Relaxed structures: MgS0.4375Se0.5625/Hg0.5625Zn0.4375Se on InP(001)

Each layer is strained to the substrate's lattice, and an alloy is one quasirandom cell.

A superlattice of the two layers (Hg13Mg24S9Se39Zn11), relaxed in r2SCAN:
96
Lattice="8.3226 0 0 0 8.3226 0 0 0 35.0627" pbc="T T T"
Mg 8.292 4.186 0.638
Mg 4.181 4.176 0.681
Mg 0.037 8.299 0.659
Mg 4.115 8.307 0.739
S 2.051 0.008 2.092
Se 2.059 4.153 2.098
Se 6.253 4.171 2.173
Se 6.263 8.314 2.153
Mg 2.016 2.016 3.529
Mg 2.068 6.306 3.493
Mg 6.3 2.072 3.648
Mg 6.244 6.251 3.65
S 0.039 2.072 4.997
Se 4.117 2.072 5.01
Se 4.105 6.25 5.044
Se 0.048 6.249 5.052
Mg 0.07 0.082 6.436
Mg 0.074 4.078 6.425
Mg 4.089 0.011 6.519
Mg 4.083 4.149 6.509
S 2.05 0.028 7.879
Se 6.269 0.026 7.863
S 2.048 4.135 7.884
Se 6.269 4.136 7.873
Mg 2.067 2.078 9.247
Mg 2 6.246 9.172
Mg 6.318 6.253 9.312
Mg 6.256 2.069 9.383
S 4.119 2.066 10.611
Se 4.115 6.259 10.625
S 0.046 2.059 10.653
S 0.044 6.266 10.66
Mg 0.037 4.158 11.944
Mg 0.086 0.008 12.035
Mg 4.078 0.077 12.043
Mg 4.133 4.088 11.988
Se 6.235 0.041 13.424
Se 6.258 4.123 13.397
S 2.09 0.032 13.485
Se 2.072 4.13 13.474
Mg 6.219 6.235 14.825
Mg 2.13 6.301 14.839
Mg 2.033 2.025 14.945
Mg 6.3 2.092 14.958
Se 0.003 6.249 16.226
S 0.005 2.009 16.295
Se 4.165 2.197 16.397
Se 4.187 6.139 16.364
Hg 8.305 4.087 17.79
Zn 4.183 4.177 17.852
Hg 4.183 8.32 17.889
Hg 8.268 8.29 17.897
Se 2.183 4.267 19.268
Se 6.146 4.153 19.353
Se 2.066 8.23 19.487
Se 6.237 0.016 19.589
Zn 6.223 2.165 20.82
Zn 2.093 6.178 20.797
Zn 6.236 6.174 20.788
Hg 2.088 2.167 20.896
Se 4.169 6.094 22.142
Se 8.319 6.088 22.129
Se 4.311 2.179 22.335
Se 8.168 2.189 22.312
Zn 4.196 4.194 23.707
Zn 8.283 4.194 23.708
Hg 4.178 8.219 23.71
Hg 8.234 8.222 23.711
Se 2.084 4.221 24.977
Se 6.235 4.324 25.118
Se 2.061 0.053 25.269
Se 6.203 8.208 25.426
Hg 6.276 2.217 26.724
Hg 2.159 2.27 26.757
Hg 2.124 6.225 26.794
Zn 6.221 6.169 26.76
Se 8.193 6.126 28.185
Se 0.034 2.056 28.342
Se 4.306 6.067 28.301
Se 4.205 2.238 28.444
Hg 8.223 8.178 29.839
Hg 4.192 8.273 29.779
Zn 4.206 4.195 29.91
Hg 8.227 4.122 29.972
Se 2.196 4.317 31.315
Se 2.071 8.181 31.375
Se 6.206 0.008 31.542
Se 6.09 4.186 31.513
Hg 2.102 2.106 32.775
Zn 2.108 6.232 32.838
Zn 6.21 2.096 32.859
Zn 6.211 6.267 32.883
Se 0.011 6.24 34.176
Se 4.263 2.065 34.337
Se 8.211 2.084 34.271
Se 4.141 6.259 34.257
